Relaxed structures: Fm-3m MgS(100) on Fd-3m C(100)

4 cells of MgS(100) on 9 of C(100), with [01-1] along [011]; the film is strained by +3.0% and +3.0% in the plane and −1.5% along its normal. The learned potential PET-MAD placed the film on the substrate, for up to three pairs of terminations. DFT then relaxed up to 6 Å on each side of the interface, with the rest of the substrate held and the rest of the film rigid, and the same atoms of each slab alone.

The interface (144 C, 18 H, 28 Mg and 28 S atoms), relaxed in r2SCAN+rVV10:
218
Lattice="7.5494 0 0 0 7.5494 0 0 0 46.08" pbc="T T F"
H 2.271 1.26 7.084
H 4.787 1.26 7.084
H 7.304 1.26 7.084
H 2.271 3.776 7.084
H 4.787 3.776 7.084
H 7.304 3.776 7.084
H 2.271 6.293 7.084
H 4.787 6.293 7.084
H 7.304 6.293 7.084
H 1.154 1.255 7.849
H 3.671 1.255 7.849
H 6.187 1.255 7.849
H 1.154 3.772 7.849
H 3.671 3.772 7.849
H 6.187 3.772 7.849
H 1.154 6.288 7.849
H 3.671 6.288 7.849
H 6.187 6.288 7.849
C 0.148 1.259 8.101
C 2.665 1.259 8.101
C 5.181 1.259 8.101
C 0.148 3.775 8.101
C 2.665 3.775 8.101
C 5.181 3.775 8.101
C 0.148 6.292 8.101
C 2.665 6.292 8.101
C 5.181 6.292 8.101
C 2.511 0.001 8.936
C 5.028 0.001 8.936
C 7.544 0.001 8.936
C 2.511 2.517 8.936
C 5.028 2.517 8.936
C 7.544 2.517 8.936
C 2.511 5.034 8.936
C 5.028 5.034 8.936
C 7.544 5.034 8.936
C 1.256 0 9.835
C 3.773 0 9.835
C 6.289 0 9.835
C 1.256 2.517 9.835
C 3.773 2.517 9.835
C 6.289 2.517 9.835
C 1.256 5.033 9.835
C 3.773 5.033 9.835
C 6.289 5.033 9.835
C 1.259 1.258 10.718
C 3.775 1.258 10.718
C 6.292 1.258 10.718
C 1.259 3.775 10.718
C 3.775 3.775 10.718
C 6.292 3.775 10.718
C 1.259 6.291 10.718
C 3.775 6.291 10.718
C 6.292 6.291 10.718
C 0 1.258 11.606
C 2.516 1.258 11.606
C 5.033 1.258 11.606
C 0 3.774 11.606
C 2.516 3.774 11.606
C 5.033 3.774 11.606
C 0 6.291 11.606
C 2.516 6.291 11.606
C 5.033 6.291 11.606
C 0 0 12.492
C 2.517 0 12.492
C 5.033 0 12.492
C 0 2.517 12.492
C 2.517 2.517 12.492
C 5.033 2.517 12.492
C 0 5.033 12.492
C 2.517 5.033 12.492
C 5.033 5.033 12.492
C 1.258 0 13.382
C 3.775 0 13.382
C 6.291 0 13.382
C 1.258 2.517 13.382
C 3.775 2.517 13.382
C 6.291 2.517 13.382
C 1.258 5.033 13.382
C 3.775 5.033 13.382
C 6.291 5.033 13.382
C 1.258 1.258 14.271
C 3.775 1.258 14.271
C 6.291 1.258 14.271
C 1.258 3.775 14.271
C 3.775 3.775 14.271
C 6.291 3.775 14.271
C 1.258 6.291 14.271
C 3.775 6.291 14.271
C 6.291 6.291 14.271
C 0 1.258 15.161
C 2.517 1.258 15.161
C 5.033 1.258 15.161
C 0 3.775 15.161
C 2.517 3.775 15.161
C 5.033 3.775 15.161
C 0 6.291 15.161
C 2.517 6.291 15.161
C 5.033 6.291 15.161
C 0 0 16.051
C 2.517 0 16.051
C 5.033 0 16.051
C 0 2.517 16.051
C 2.517 2.517 16.051
C 5.033 2.517 16.051
C 0 5.033 16.051
C 2.517 5.033 16.051
C 5.033 5.033 16.051
C 1.258 0 16.94
C 3.775 0 16.94
C 6.291 0 16.94
C 1.258 2.517 16.94
C 3.775 2.517 16.94
C 6.291 2.517 16.94
C 1.258 5.033 16.94
C 3.775 5.033 16.94
C 6.291 5.033 16.94
C 1.248 1.26 17.815
C 3.784 1.258 17.821
C 1.25 3.773 17.815
C 3.783 3.774 17.82
C 1.245 6.291 17.808
C 3.787 6.291 17.809
C 6.292 1.261 17.862
C 6.292 3.772 17.862
C 6.292 6.291 17.858
C 2.517 1.254 18.648
C 2.517 3.778 18.65
C 2.521 6.29 18.624
C 0.007 1.269 18.76
C 5.027 1.253 18.778
C 0.008 3.766 18.759
C 5.026 3.781 18.776
C 0.005 6.29 18.756
C 5.029 6.29 18.769
C 2.495 2.516 19.483
C 2.511 5.056 19.471
C 2.511 7.526 19.469
C 0.023 0.018 19.651
C 0.03 2.518 19.696
C 4.992 2.518 19.681
C 0.023 5.015 19.654
C 5.004 5.048 19.691
C 5 7.532 19.69
C 1.351 0.004 20.438
C 1.352 5.029 20.44
C 1.362 2.516 20.518
C 3.681 2.516 20.497
C 3.669 5.046 20.497
C 3.667 7.534 20.499
C 6.331 0.006 20.615
C 6.316 2.515 20.642
C 6.333 5.027 20.618
C 3.245 1.248 21.158
C 3.245 3.784 21.158
C 1.615 6.292 21.222
C 1.761 1.233 21.271
C 1.761 3.799 21.272
C 3.246 6.289 21.347
C 6.11 1.245 21.393
C 6.112 3.786 21.393
C 6.383 6.293 21.503
S 0.297 6.291 22.558
S 3.591 6.291 23.182
Mg 5.254 0.84 23.325
Mg 5.253 4.192 23.324
Mg 1.569 0.92 23.493
Mg 1.567 4.111 23.492
S 7.263 2.515 23.848
S 3.499 2.516 23.892
S 5.41 0.521 26.143
S 5.41 4.51 26.143
S 1.617 0.534 26.167
Mg 7.276 2.516 26.227
S 1.616 4.497 26.167
Mg 3.564 2.516 26.259
Mg 3.506 6.29 26.274
Mg 7.291 6.291 26.325
Mg 1.626 0.628 28.768
Mg 5.4 0.628 28.768
S 3.513 2.516 28.768
S 7.288 2.516 28.768
Mg 1.626 4.403 28.768
Mg 5.4 4.403 28.768
S 3.513 6.29 28.768
S 7.288 6.29 28.768
S 1.626 0.628 31.32
S 5.4 0.628 31.32
Mg 3.513 2.516 31.32
Mg 7.288 2.516 31.32
S 1.626 4.403 31.32
S 5.4 4.403 31.32
Mg 3.513 6.29 31.32
Mg 7.288 6.29 31.32
Mg 1.626 0.628 33.871
Mg 5.4 0.628 33.871
S 3.513 2.516 33.871
S 7.288 2.516 33.871
Mg 1.626 4.403 33.871
Mg 5.4 4.403 33.871
S 3.513 6.29 33.871
S 7.288 6.29 33.871
S 1.624 0.625 36.396
S 5.399 0.625 36.396
S 1.624 4.399 36.396
S 5.399 4.399 36.396
Mg 3.516 2.517 36.466
Mg 7.29 2.517 36.466
Mg 3.516 6.292 36.466
Mg 7.29 6.292 36.466
Mg 1.624 0.63 38.868
Mg 5.399 0.63 38.868
Mg 1.624 4.405 38.868
Mg 5.399 4.405 38.868
S 3.512 2.512 39.043
S 7.287 2.512 39.043
S 3.512 6.287 39.043
S 7.287 6.287 39.043

The strained slab of Fm-3m MgS(100) alone (28 Mg and 28 S atoms), relaxed in r2SCAN+rVV10:
56
Lattice="7.5494 0 0 0 7.5494 0 0 0 28.8" pbc="T T F"
S 3.559 2.512 6.678
S 7.334 2.512 6.678
S 3.559 6.287 6.678
S 7.334 6.287 6.678
Mg 1.67 0.628 6.853
Mg 5.445 0.628 6.853
Mg 1.67 4.403 6.853
Mg 5.445 4.403 6.853
S 1.673 0.625 9.324
S 5.448 0.625 9.324
Mg 3.56 2.515 9.254
Mg 7.335 2.515 9.254
S 1.673 4.4 9.324
S 5.448 4.4 9.324
Mg 3.56 6.289 9.254
Mg 7.335 6.289 9.254
Mg 1.673 0.628 11.848
Mg 5.448 0.628 11.848
S 3.561 2.516 11.848
S 7.335 2.516 11.848
Mg 1.673 4.403 11.848
Mg 5.448 4.403 11.848
S 3.561 6.29 11.848
S 7.335 6.29 11.848
S 1.673 0.628 14.4
S 5.448 0.628 14.4
Mg 3.561 2.516 14.4
Mg 7.335 2.516 14.4
S 1.673 4.403 14.4
S 5.448 4.403 14.4
Mg 3.561 6.29 14.4
Mg 7.335 6.29 14.4
Mg 1.673 0.628 16.951
Mg 5.448 0.628 16.951
S 3.561 2.516 16.951
S 7.335 2.516 16.951
Mg 1.673 4.403 16.951
Mg 5.448 4.403 16.951
S 3.561 6.29 16.951
S 7.335 6.29 16.951
S 1.672 0.625 19.476
S 5.447 0.625 19.476
Mg 3.563 2.517 19.546
Mg 7.338 2.517 19.546
S 1.672 4.399 19.476
S 5.447 4.399 19.476
Mg 3.563 6.292 19.546
Mg 7.338 6.292 19.546
Mg 1.672 0.63 21.948
Mg 5.446 0.63 21.948
Mg 1.672 4.405 21.948
Mg 5.446 4.405 21.948
S 3.56 2.512 22.123
S 7.334 2.512 22.123
S 3.56 6.287 22.123
S 7.334 6.287 22.123
